Relaxed structures: Pm-3m ZrIr3(110) on Pnma LaScO3(100)

2 cells of ZrIr3(110) on 1 of LaScO3(100), with [1-10] along [001]; the film is strained by +2.5% and +1.7% in the plane and −0.9% along its normal. The learned potential PET-MAD placed the film on the substrate, for up to three pairs of terminations. DFT then relaxed up to 6 Å on each side of the interface, with the rest of the substrate held and the rest of the film rigid, and the same atoms of each slab alone.

The interface (30 Ir, 14 La, 42 O, 14 Sc and 10 Zr atoms), relaxed in r2SCAN+rVV10:
110
Lattice="5.6724 0 0 0 8.0829 0 0 0 48" pbc="T T F"
O 3.719 0.116 7.376
O 3.719 3.926 7.373
O 0.506 2.023 8.006
La 2.951 6.065 8.092
Sc 5.505 0.099 8.313
Sc 5.503 3.946 8.312
La 2.805 2.026 8.404
O 5.271 6.064 8.391
O 1.635 4.442 9.409
O 1.635 7.681 9.41
O 4.559 0.4 10.027
O 4.556 3.637 10.026
O 2.276 2.022 10.926
La 0.1 6.063 10.853
Sc 2.808 0.011 11.115
Sc 2.808 4.032 11.116
O 3.377 6.063 11.247
La 5.62 2.022 11.428
O 1.157 4.469 12.313
O 1.157 7.655 12.313
O 3.993 0.427 12.845
O 3.993 3.614 12.845
O 0.564 2.021 13.838
La 2.774 6.062 13.772
Sc 0 0 14.026
Sc 0 4.041 14.026
O 5.108 6.062 14.213
La 2.898 2.021 14.279
O 1.679 4.469 15.206
O 1.679 7.655 15.206
O 4.516 0.427 15.738
O 4.516 3.614 15.738
O 2.272 2.021 16.731
La 0.062 6.062 16.665
Sc 2.836 0 16.919
Sc 2.836 4.041 16.919
O 3.4 6.062 17.107
La 5.61 2.021 17.172
O 1.157 4.469 18.099
O 1.157 7.655 18.099
O 3.993 0.427 18.631
O 3.993 3.614 18.631
O 0.564 2.021 19.624
La 2.774 6.062 19.558
Sc 0 0 19.812
Sc 0 4.041 19.812
O 5.108 6.062 20
La 2.898 2.021 20.066
O 1.679 4.469 20.992
O 1.679 7.655 20.992
O 4.506 0.409 21.519
O 4.506 3.632 21.519
O 2.308 2.02 22.533
La 0.035 6.062 22.479
Sc 2.826 0 22.687
Sc 2.826 4.041 22.687
La 5.622 2.02 22.936
O 3.336 6.062 22.886
O 1.104 4.374 23.812
O 1.104 7.749 23.812
O 3.946 0.388 24.459
O 3.946 3.652 24.459
O 0.433 2.02 25.33
La 2.861 6.061 25.321
O 5.172 6.061 25.415
Sc 0.015 4.091 25.531
Sc 0.015 8.031 25.531
La 2.784 2.02 25.753
O 1.832 4.215 26.494
O 1.833 7.907 26.494
Zr 1.668 4.104 28.516
Zr 1.668 8.014 28.516
Ir 4.538 4.035 28.558
Ir 4.539 8.081 28.559
Ir 0.242 2.017 29.747
Ir 3.143 2.017 29.69
Ir 0.232 6.058 29.782
Ir 3.171 6.058 29.751
Zr 4.537 0.01 31.249
Ir 1.701 4.035 31.202
Zr 4.537 4.024 31.249
Ir 1.701 8.081 31.202
Ir 0.287 2.017 32.54
Ir 3.114 2.017 32.536
Ir 0.281 6.058 32.549
Ir 3.118 6.058 32.544
Zr 1.701 4.037 33.935
Ir 4.536 4.038 33.935
Zr 1.701 8.079 33.935
Ir 4.536 8.079 33.935
Ir 0.283 2.017 35.316
Ir 3.12 2.016 35.317
Ir 0.283 6.058 35.316
Ir 3.12 6.057 35.317
Ir 1.702 4.037 36.691
Zr 4.536 4.04 36.706
Ir 1.702 8.079 36.691
Zr 4.536 8.081 36.706
Ir 0.306 2.015 38.066
Ir 3.097 2.018 38.066
Ir 0.306 6.056 38.066
Ir 3.097 6.059 38.066
Zr 1.704 4.04 39.491
Ir 4.539 4.038 39.495
Zr 1.704 8.082 39.491
Ir 4.539 8.079 39.495
Ir 0.257 2.017 40.673
Ir 3.158 2.014 40.671
Ir 0.257 6.059 40.673
Ir 3.158 6.055 40.671

The strained slab of Pm-3m ZrIr3(110) alone (30 Ir and 10 Zr atoms), relaxed in r2SCAN+rVV10:
40
Lattice="5.6724 0 0 0 8.0829 0 0 0 25.6" pbc="T T F"
Zr 1.649 4.037 6.748
Zr 1.648 8.079 6.748
Ir 4.485 4.036 6.81
Ir 4.485 8.078 6.81
Ir 0.213 2.016 7.951
Ir 3.084 2.016 7.952
Ir 0.213 6.057 7.951
Ir 3.083 6.057 7.952
Ir 1.648 4.036 9.353
Zr 4.484 4.037 9.434
Ir 1.648 8.078 9.353
Zr 4.484 8.079 9.434
Ir 0.234 2.016 10.76
Ir 3.061 2.016 10.76
Ir 0.234 6.058 10.76
Ir 3.061 6.057 10.76
Zr 1.648 4.037 12.141
Ir 4.483 4.037 12.141
Zr 1.648 8.078 12.141
Ir 4.483 8.079 12.141
Ir 0.23 2.017 13.522
Ir 3.067 2.015 13.523
Ir 0.23 6.058 13.522
Ir 3.067 6.057 13.523
Ir 1.649 4.037 14.897
Zr 4.483 4.039 14.911
Ir 1.649 8.078 14.897
Zr 4.483 8.081 14.911
Ir 0.254 2.014 16.271
Ir 3.045 2.017 16.272
Ir 0.254 6.056 16.271
Ir 3.045 6.059 16.272
Zr 1.651 4.04 17.696
Ir 4.486 4.037 17.7
Zr 1.651 8.082 17.696
Ir 4.486 8.079 17.7
Ir 0.204 2.017 18.878
Ir 3.104 2.013 18.877
Ir 0.204 6.058 18.878
Ir 3.104 6.055 18.877

The interface (30 Ir, 14 La, 42 O, 14 Sc and 10 Zr atoms), relaxed in r2SCAN+rVV10:
110
Lattice="5.6724 0 0 0 8.0829 0 0 0 46.08" pbc="T T F"
O 3.719 0.116 6.539
O 3.719 3.926 6.536
O 0.506 2.023 7.17
La 2.951 6.065 7.255
Sc 5.505 0.099 7.476
Sc 5.503 3.946 7.475
La 2.805 2.026 7.567
O 5.271 6.064 7.555
O 1.635 4.442 8.572
O 1.635 7.681 8.573
O 4.559 0.4 9.19
O 4.556 3.637 9.189
La 0.1 6.063 10.016
O 2.276 2.022 10.089
Sc 2.808 0.011 10.279
Sc 2.808 4.032 10.28
O 3.377 6.063 10.41
La 5.62 2.022 10.591
O 1.157 4.469 11.476
O 1.157 7.655 11.476
O 3.993 0.427 12.009
O 3.993 3.614 12.009
La 2.774 6.062 12.935
O 0.564 2.021 13.001
Sc 0 0 13.189
Sc 0 4.041 13.189
La 2.898 2.021 13.443
O 5.108 6.062 13.377
O 1.679 4.469 14.369
O 1.679 7.655 14.369
O 4.516 0.427 14.902
O 4.516 3.614 14.902
La 0.062 6.062 15.828
O 2.272 2.021 15.894
Sc 2.836 0 16.082
Sc 2.836 4.041 16.082
La 5.61 2.021 16.336
O 3.4 6.062 16.27
O 1.157 4.469 17.262
O 1.157 7.655 17.262
O 3.993 0.427 17.795
O 3.993 3.614 17.795
La 2.774 6.062 18.721
O 0.564 2.021 18.787
Sc 0 0 18.975
Sc 0 4.041 18.975
La 2.898 2.021 19.229
O 5.108 6.062 19.163
O 1.679 4.469 20.155
O 1.679 7.655 20.155
O 4.517 0.417 20.679
O 4.517 3.624 20.679
O 2.312 2.021 21.689
La 0.052 6.062 21.667
Sc 2.839 0.002 21.838
Sc 2.839 4.039 21.839
O 3.353 6.062 22.026
La 5.627 2.021 22.094
O 1.158 4.381 23.009
O 1.16 7.743 23.01
O 3.97 0.386 23.594
O 3.97 3.656 23.593
O 0.426 2.021 24.491
La 2.864 6.063 24.452
O 5.2 6.062 24.491
Sc 5.662 4.089 24.689
Sc 5.662 8.036 24.689
La 2.756 2.021 24.912
O 1.913 4.221 25.757
O 1.913 7.905 25.762
Ir 3.451 4.086 27.305
Ir 3.453 8.041 27.304
Ir 0.707 4.068 27.417
Ir 0.702 8.059 27.417
Ir 2.042 2.022 28.649
Zr 4.87 2.024 28.578
Zr 4.883 6.062 28.625
Ir 2.042 6.064 28.683
Ir 0.638 0.015 30.039
Ir 3.47 0.01 29.999
Ir 0.637 4.029 30.039
Ir 3.47 4.035 30
Zr 2.061 2.022 31.413
Ir 4.894 2.022 31.384
Zr 2.058 6.064 31.412
Ir 4.894 6.063 31.39
Ir 0.63 0.002 32.773
Ir 3.467 0.001 32.775
Ir 0.63 4.044 32.773
Ir 3.467 4.042 32.775
Ir 2.047 2.023 34.156
Zr 4.884 2.022 34.156
Ir 2.047 6.064 34.156
Zr 4.884 6.064 34.156
Ir 0.623 0 35.543
Ir 3.476 -0.001 35.544
Ir 0.623 4.042 35.543
Ir 3.476 4.041 35.544
Zr 2.047 2.023 36.882
Ir 4.887 2.022 36.94
Zr 2.047 6.064 36.882
Ir 4.887 6.063 36.94
Ir 0.627 4.04 38.36
Ir 3.472 4.04 38.354
Ir 0.627 8.082 38.36
Ir 3.472 8.082 38.354
Ir 2.049 2.021 39.504
Ir 2.049 6.062 39.504
Zr 4.884 2.023 39.573
Zr 4.884 6.065 39.573

The strained slab of Pm-3m ZrIr3(110) alone (30 Ir and 10 Zr atoms), relaxed in r2SCAN+rVV10:
40
Lattice="5.6724 0 0 0 8.0829 0 0 0 25.6" pbc="T T F"
Ir 0.639 0.005 6.723
Ir 3.443 0.005 6.723
Ir 0.639 4.046 6.723
Ir 3.443 4.046 6.723
Zr 4.877 2.026 7.935
Zr 4.877 6.067 7.935
Ir 2.041 2.026 7.967
Ir 2.041 6.067 7.967
Ir 0.628 0.005 9.331
Ir 3.454 0.005 9.331
Ir 0.628 4.046 9.331
Ir 3.454 4.046 9.331
Zr 2.041 2.025 10.728
Ir 4.877 2.025 10.708
Zr 2.041 6.067 10.728
Ir 4.877 6.067 10.708
Ir 0.623 0.005 12.078
Ir 3.46 0.004 12.079
Ir 0.623 4.047 12.078
Ir 3.46 4.046 12.079
Ir 2.039 2.026 13.461
Zr 4.876 2.025 13.461
Ir 2.039 6.068 13.461
Zr 4.876 6.067 13.461
Ir 0.615 0.004 14.848
Ir 3.468 0.003 14.849
Ir 0.615 4.045 14.848
Ir 3.468 4.044 14.849
Zr 2.039 2.026 16.187
Ir 4.88 2.025 16.245
Zr 2.039 6.068 16.187
Ir 4.88 6.067 16.245
Ir 0.62 0.002 17.665
Ir 3.465 0.002 17.659
Ir 0.62 4.043 17.665
Ir 3.465 4.043 17.659
Ir 2.042 2.024 18.809
Ir 2.042 6.065 18.809
Zr 4.877 2.027 18.878
Zr 4.877 6.068 18.878
